Relaxed structures from a DFT study of these cases:
- W on Si's site in RhSi (Pnma)
- W on Rh's site in RhSi (Pnma)

They can include metastable forms and reference structures, such as a clean host or a free molecule. Learned potentials proposed many of the starting structures, and made any amorphous part.

A periodic cell (Rh96Si95W), relaxed in r2SCAN:
192
Lattice="-11.0899 9.2842 0 11.0899 9.2842 0 0 -9.2842 -12.7443" pbc="T T T"
Si 1.758 -6.945 -12.378
Si 1.775 -3.859 -12.382
Si -3.808 -3.844 -12.382
Si -9.335 -0.75 -12.369
Si -3.808 -0.798 -12.382
Si 1.775 -0.783 -12.382
Si -3.799 2.255 -12.374
Si 1.758 2.302 -12.378
Si 7.291 2.387 -12.374
Si 1.754 5.392 -12.369
Si 7.259 -0.674 -12.344
Si -3.831 5.316 -12.344
Rh -5.544 -2.321 -11.452
Rh 5.562 -2.321 -11.454
Rh 5.554 0.821 -11.454
Rh -5.536 3.821 -11.454
Rh 0.012 3.815 -11.454
Rh -0.008 6.963 -11.518
Rh 0.012 10.111 -11.454
Rh 0.021 -5.373 -11.439
Rh 0.022 -2.321 -11.437
Rh -5.538 0.742 -11.448
Rh 0.021 0.731 -11.439
Rh 5.551 3.9 -11.448
Rh -2.751 6.963 -10.947
Rh 2.773 6.963 -10.85
Rh -2.759 -5.356 -10.83
Rh 2.791 -5.413 -10.843
Rh -2.76 -2.321 -10.831
Rh 2.795 -2.321 -10.847
Rh -2.759 0.714 -10.83
Rh -8.308 0.782 -10.842
Rh 2.791 0.771 -10.843
Rh 8.329 0.855 -10.835
Rh -2.761 3.787 -10.835
Rh 2.782 3.86 -10.842
Si -1.012 5.393 -9.954
Si -1.012 8.534 -9.954
Si -1.015 -3.85 -9.888
Si -6.572 -0.784 -9.908
Si -1.015 -0.792 -9.888
Si 4.532 -0.764 -9.932
Si -6.564 2.3 -9.912
Si -1.013 2.279 -9.91
Si 4.526 2.342 -9.912
Si 10.077 2.363 -9.91
Si -6.557 5.406 -9.932
Si 4.518 5.426 -9.908
Si 1.029 -5.404 -9.18
Si -4.529 -2.321 -9.181
Si 1.034 -2.321 -9.176
Si -4.525 0.757 -9.181
Si 1.029 0.762 -9.18
Si 6.562 0.787 -9.189
Si -4.528 3.855 -9.189
Si 1.015 3.857 -9.195
Si 6.564 3.885 -9.181
Si -4.532 6.963 -9.204
Si 1.012 6.963 -9.21
Si 1.015 10.069 -9.195
Rh 2.764 -0.773 -8.265
Rh -8.329 2.313 -8.266
Rh -2.785 2.3 -8.263
Rh 2.761 2.329 -8.266
Rh 8.305 2.343 -8.263
Rh -8.326 5.416 -8.265
Rh -2.786 5.43 -8.313
Rh 2.757 5.424 -8.267
Rh -2.786 8.497 -8.313
Rh 2.757 8.503 -8.267
Rh -2.783 -0.792 -8.232
Rh 8.307 5.434 -8.232
Rh 5.531 -0.773 -7.675
Rh -5.558 2.314 -7.661
Rh -0.012 2.313 -7.661
Rh 5.532 2.328 -7.661
Rh -5.559 5.415 -7.675
Rh -0.015 5.418 -7.686
Rh -0.015 8.508 -7.686
Rh -0.012 11.613 -7.661
Rh -0.01 -3.864 -7.636
Rh -5.555 -0.777 -7.644
Rh -0.01 -0.778 -7.636
Rh 5.535 5.419 -7.644
Si -1.756 3.876 -6.759
Si -1.75 6.963 -6.762
Si -1.756 10.05 -6.759
Si -1.75 -2.321 -6.691
Si -1.759 0.774 -6.723
Si 3.786 0.776 -6.741
Si -7.304 3.866 -6.741
Si 3.792 3.877 -6.739
Si 9.331 3.868 -6.723
Si -7.312 6.963 -6.729
Si 3.804 6.963 -6.728
Si 3.792 10.05 -6.739
Si -3.788 -0.771 -5.965
Si 1.749 -0.772 -5.99
Si -3.794 2.343 -6.014
Si 1.757 2.34 -6.012
Si 7.296 2.3 -6.014
Si -9.341 5.414 -5.99
Si -3.795 5.427 -6.039
Si 1.754 5.426 -6.02
Si 7.302 5.413 -5.965
Si -3.795 8.5 -6.039
Si 1.754 8.5 -6.02
Si 1.757 11.587 -6.012
Rh 0.01 0.818 -5.078
Rh 5.554 3.85 -5.083
Rh -5.539 3.893 -5.093
Rh 0.012 3.896 -5.096
Rh -5.543 6.963 -5.094
Rh 0.016 6.963 -5.1
Rh 5.572 6.963 -5.064
Rh -5.539 10.033 -5.093
Rh 0.012 10.031 -5.096
Rh 5.554 10.077 -5.083
Rh 0.01 13.108 -5.078
Rh 0 -2.321 -5.042
Rh -2.767 0.825 -4.475
Rh 2.78 0.789 -4.479
Rh 8.323 3.817 -4.475
Rh -8.31 3.853 -4.479
Rh -2.764 3.905 -4.495
Rh 2.789 3.887 -4.483
Rh -8.326 6.963 -4.456
Rh -2.763 6.963 -4.499
Rh 2.799 6.963 -4.478
Rh -2.764 10.021 -4.495
Rh 2.789 10.039 -4.483
Rh 8.336 6.963 -4.39
Si -1.006 -0.733 -3.566
Si 4.516 2.302 -3.561
Si -1.03 2.366 -3.551
Si -6.59 5.425 -3.556
Si -1.019 5.431 -3.554
Si -6.59 8.502 -3.556
Si -1.019 8.495 -3.554
Si -1.03 11.561 -3.551
Si 4.516 11.625 -3.561
Si -1.006 14.659 -3.566
Si 4.552 5.413 -3.549
Si 4.552 8.513 -3.549
Si 1.023 0.84 -2.842
Si 6.529 3.782 -2.842
Si -4.536 3.911 -2.843
Si 1.032 3.904 -2.839
Si -4.535 6.963 -2.844
Si 1.039 6.963 -2.836
Si 6.607 6.963 -2.753
Si -4.536 10.015 -2.843
Si 1.032 10.022 -2.839
Si 6.529 10.144 -2.842
Si 1.023 13.086 -2.842
Si -10.108 6.963 -2.748
Rh 2.762 2.332 -1.899
Rh -2.793 2.441 -1.894
Rh -2.785 5.448 -1.898
Rh 2.782 5.42 -1.9
Rh -8.348 8.528 -1.892
Rh -2.785 8.479 -1.898
Rh 2.782 8.507 -1.9
Rh 8.322 8.741 -1.899
Rh -2.793 11.486 -1.894
Rh 2.762 11.595 -1.899
Rh -2.768 14.47 -1.899
Rh 2.742 14.683 -1.892
Rh -0.02 -0.642 -1.283
Rh -0.004 2.402 -1.291
Rh -5.57 5.437 -1.296
Rh 0.001 5.441 -1.288
Rh 5.555 5.362 -1.293
Rh -5.57 8.489 -1.296
Rh 0.001 8.485 -1.288
Rh 5.555 8.564 -1.293
Rh -5.563 11.545 -1.289
Rh -0.004 11.525 -1.291
Rh 5.526 11.666 -1.289
Rh -0.02 14.568 -1.283
W -1.867 16.247 -0.535
Si 3.795 3.859 -0.364
Si -7.326 6.963 -0.369
Si 3.829 6.963 -0.378
Si -7.309 10.054 -0.359
Si 3.795 10.067 -0.364
Si 3.781 13.156 -0.359
Si -1.742 3.926 -0.34
Si -1.741 6.963 -0.344
Si -1.742 10 -0.34
Si 9.346 10.187 -0.331
Si -1.744 13.024 -0.331

A periodic cell (Rh95Si96W), relaxed in r2SCAN:
192
Lattice="-11.0899 9.2842 0 11.0899 9.2842 0 0 -9.2842 -12.7443" pbc="T T T"
Si 1.754 -6.964 -12.38
Si -3.789 -3.873 -12.385
Si 1.748 -3.868 -12.374
Si -9.325 -0.773 -12.38
Si -3.789 -0.769 -12.385
Si 1.748 -0.774 -12.374
Si 7.297 -0.774 -12.371
Si -3.795 2.329 -12.388
Si 1.754 2.322 -12.38
Si 7.295 2.313 -12.388
Si -3.793 5.417 -12.371
Si 1.765 5.415 -12.38
Rh 0.012 -5.424 -11.454
Rh -5.531 -2.321 -11.459
Rh 0.011 -2.321 -11.455
Rh -5.533 0.776 -11.456
Rh 0.012 0.782 -11.454
Rh 0.014 3.874 -11.453
Rh 5.557 3.866 -11.456
Rh 0.014 10.053 -11.453
Rh 5.556 -2.321 -11.447
Rh 5.556 0.774 -11.448
Rh -5.534 3.868 -11.448
Rh 0.016 6.963 -11.45
Rh -2.76 -5.431 -10.865
Rh -2.758 -2.321 -10.862
Rh -2.76 0.789 -10.865
Rh 2.785 -5.417 -10.845
Rh 2.781 -2.321 -10.841
Rh -8.305 0.776 -10.848
Rh 2.785 0.775 -10.845
Rh 8.331 0.779 -10.846
Rh -2.759 3.863 -10.846
Rh 2.785 3.867 -10.848
Rh -2.761 6.963 -10.84
Rh 2.785 6.963 -10.849
Si -1.014 -3.872 -9.931
Si -6.566 -0.776 -9.929
Si -1.014 -0.77 -9.931
Si 4.525 -0.774 -9.916
Si -6.565 2.32 -9.921
Si -1.019 2.324 -9.922
Si 4.525 2.322 -9.921
Si 10.071 2.318 -9.922
Si -6.565 5.416 -9.916
Si -1.02 5.416 -9.919
Si 4.524 5.419 -9.929
Si -1.02 8.51 -9.919
Si 1.023 -5.423 -9.197
Si -4.515 -2.321 -9.2
Si 1.009 -2.321 -9.181
Si -4.529 0.773 -9.203
Si 1.023 0.781 -9.197
Si 6.562 0.778 -9.191
Si -4.528 3.864 -9.191
Si 1.02 3.871 -9.195
Si 6.561 3.87 -9.203
Si -4.528 6.963 -9.185
Si 1.017 6.963 -9.19
Si 1.02 10.055 -9.195
Rh 2.759 -0.772 -8.264
Rh -2.789 -0.746 -8.315
Rh -8.329 2.32 -8.266
Rh -2.788 2.316 -8.268
Rh 2.761 2.322 -8.266
Rh 8.302 2.326 -8.268
Rh -8.331 5.415 -8.264
Rh -2.785 5.407 -8.265
Rh 2.756 5.416 -8.271
Rh 8.301 5.389 -8.315
Rh -2.785 8.519 -8.265
Rh 2.756 8.51 -8.271
Rh -0.014 -3.896 -7.663
Rh -5.568 -0.775 -7.669
Rh 5.535 -0.768 -7.659
Rh -0.014 -0.746 -7.663
Rh -5.559 2.313 -7.661
Rh -0.012 2.326 -7.664
Rh 5.531 2.329 -7.661
Rh -5.555 5.41 -7.659
Rh -0.016 5.411 -7.662
Rh 5.522 5.417 -7.669
Rh -0.016 8.515 -7.662
Rh -0.012 11.6 -7.664
Si -1.774 -2.321 -6.766
Si -1.746 0.768 -6.744
Si 3.794 0.775 -6.735
Si -7.296 3.867 -6.735
Si -1.757 3.863 -6.733
Si 3.788 3.874 -6.735
Si 9.344 3.874 -6.744
Si -7.292 6.963 -6.734
Si -1.76 6.963 -6.737
Si 3.783 6.963 -6.735
Si -1.757 10.064 -6.733
Si 3.788 10.052 -6.735
Si -3.796 -0.799 -6.046
Si 1.755 -0.78 -6.004
Si -3.793 2.302 -6.006
Si 1.758 2.324 -6.009
Si 7.297 2.34 -6.006
Si -9.335 5.423 -6.004
Si -3.789 5.409 -6
Si 1.747 5.417 -6.009
Si 7.294 5.441 -6.046
Si -3.789 8.517 -6
Si 1.747 8.509 -6.009
Si 1.758 11.602 -6.009
Rh 0.053 -2.321 -5.071
Rh 0.027 0.793 -5.087
Rh -5.529 3.857 -5.084
Rh 0.012 3.869 -5.082
Rh 5.558 3.887 -5.085
Rh -5.521 6.963 -5.083
Rh 0.001 6.963 -5.082
Rh 5.526 6.963 -5.065
Rh 5.558 10.039 -5.085
Rh -5.529 10.07 -5.084
Rh 0.012 10.057 -5.082
Rh 0.027 13.133 -5.087
Rh -2.748 0.736 -4.481
Rh 2.793 0.779 -4.477
Rh -2.76 3.841 -4.477
Rh -8.297 3.864 -4.477
Rh 2.784 3.873 -4.474
Rh 8.342 3.906 -4.481
Rh -8.276 6.963 -4.472
Rh -2.761 6.963 -4.475
Rh 2.761 6.963 -4.476
Rh -2.76 10.086 -4.477
Rh 2.784 10.054 -4.474
W 8.392 6.963 -4.426
Si 4.529 2.33 -3.555
Si -6.553 5.412 -3.553
Si -1.023 5.414 -3.552
Si -6.553 8.514 -3.553
Si -1.023 8.512 -3.552
Si 4.529 11.597 -3.555
Si -0.968 -0.727 -3.522
Si -1.016 2.321 -3.549
Si 4.509 5.419 -3.543
Si 4.509 8.508 -3.543
Si -1.016 11.606 -3.549
Si -0.968 14.653 -3.522
Si 1.036 0.784 -2.816
Si -4.524 3.859 -2.823
Si 1.016 3.872 -2.822
Si 6.564 3.884 -2.825
Si -10.043 6.963 -2.821
Si -4.522 6.963 -2.819
Si 1.008 6.963 -2.819
Si 6.514 6.963 -2.793
Si 6.564 10.043 -2.825
Si -4.524 10.067 -2.823
Si 1.016 10.054 -2.822
Si 1.036 13.143 -2.816
Rh -2.785 2.302 -1.9
Rh 2.762 2.331 -1.896
Rh -2.784 5.406 -1.901
Rh 2.751 5.417 -1.889
Rh -8.318 8.517 -1.895
Rh -2.784 8.52 -1.901
Rh 2.751 8.509 -1.889
Rh 8.304 8.492 -1.891
Rh -2.785 11.624 -1.9
Rh 2.762 11.595 -1.896
Rh -2.786 14.718 -1.891
Rh 2.772 14.693 -1.895
Rh -0.001 -0.776 -1.284
Rh -0.012 2.322 -1.289
Rh -5.552 5.407 -1.293
Rh -0.017 5.413 -1.288
Rh 5.524 5.405 -1.274
Rh -5.552 8.519 -1.293
Rh -0.017 8.513 -1.288
Rh 5.524 8.521 -1.274
Rh -5.558 11.615 -1.294
Rh -0.012 11.604 -1.289
Rh 5.532 11.595 -1.294
Rh -0.001 14.702 -1.284
Si -1.754 3.863 -0.37
Si 3.786 3.871 -0.356
Si -7.292 6.963 -0.369
Si -1.757 6.963 -0.373
Si 3.784 6.963 -0.354
Si -7.295 10.065 -0.366
Si -1.754 10.064 -0.37
Si 3.786 10.055 -0.356
Si 9.341 10.052 -0.362
Si 3.795 13.146 -0.366
Si -1.749 13.158 -0.362
Si -1.743 16.247 -0.346
